Relaxed structures from a DFT study of a free-standing (101) film of 7 cation layers cut from polar orthorhombic (Pca21) Hf0.5Zr0.5O2; polar axis c, Hf and Zr in alternate planes, bare

They can include metastable forms, forms that only their symmetry keeps from distorting, and reference structures, such as a clean host or a free molecule. Many lattices were held, and may come from another functional. Learned potentials proposed many of the starting structures, and made any amorphous part.

A film (7 Hf, 28 O and 7 Zr atoms), relaxed in r2SCAN+rVV10:
42
Lattice="5.0387 0 0 0 7.3042 0 0 0 26" pbc="T T F"
O 4.538 2.93 7.008
O 2.073 2.023 7.201
O 2.338 5.746 7.167
Hf 1.31 0.168 7.508
Zr 0.987 4.071 7.531
O 4.943 5.93 7.594
Zr 3.591 2.197 8.686
O 0.172 0.983 8.948
O 2.387 3.937 9.021
O 2.577 0.177 9.054
Hf 3.577 5.635 9.074
O 4.921 3.918 9.382
O 4.679 6.388 10.64
O 2.681 2.097 10.7
Zr 1.221 0.339 10.85
O 2.297 5.608 10.879
Hf 1.363 3.716 10.997
O 0.235 2.041 11.478
O 2.361 0.271 12.545
O 0.258 4.543 12.528
Zr 3.676 5.74 12.555
O 2.633 3.69 12.703
Hf 3.661 1.876 12.756
O 4.82 0.089 13.211
O 2.552 5.676 14.245
O 4.762 2.621 14.32
O 2.362 1.804 14.531
Zr 1.28 3.919 14.459
Hf 1.332 7.264 14.606
O 0.189 5.556 15.179
Zr 3.739 1.933 16.148
O 2.473 3.806 16.173
O 0.405 0.799 16.279
O 2.763 7.181 16.342
Hf 3.793 5.428 16.773
O 4.925 3.575 16.904
O 2.84 1.944 17.912
Zr 1.359 0.189 18.061
Hf 1.492 3.436 18.067
O 4.917 6.196 18.168
O 2.366 5.253 18.337
O 0.666 1.785 18.992

A film (7 Hf, 28 O and 7 Zr atoms), relaxed in r2SCAN+rVV10:
42
Lattice="5.0387 0 0 0 7.3042 0 0 0 26.9" pbc="T T F"
O 1.972 5.935 6.997
O 2.102 2.104 7.819
O 4.528 3.331 7.76
Zr 1.218 4.241 7.836
Hf 1.332 0.209 8.088
O 0.061 5.925 8.573
Zr 3.627 2.36 9.324
O 0.131 1.084 9.54
O 2.311 4.228 9.523
O 2.573 0.031 9.6
Hf 3.775 5.646 10.043
O 4.744 3.887 10.447
O 2.573 2.179 11.179
Zr 1.355 0.417 11.467
O 4.736 6.524 11.559
Hf 1.312 3.752 11.732
O 2.349 5.594 11.69
O 0.274 1.975 12.305
O 2.418 0.341 13.191
O 0.246 4.519 13.339
Zr 3.685 5.762 13.39
O 2.627 3.62 13.462
Hf 3.738 1.879 13.606
O 4.738 0.085 14.232
O 2.489 5.669 14.997
O 4.741 2.639 15.207
Zr 1.317 3.876 15.23
O 2.343 1.745 15.348
Hf 1.287 7.227 15.513
O 0.191 5.469 16.071
Zr 3.706 1.876 16.99
O 2.429 3.757 17.001
O 0.392 0.769 17.173
O 2.743 7.1 17.19
Hf 3.793 5.356 17.664
O 4.846 3.506 17.864
O 2.811 1.869 18.745
Hf 1.468 3.364 18.929
Zr 1.355 0.127 18.95
O 4.881 6.174 19.054
O 2.336 5.18 19.206
O 0.69 1.716 19.903
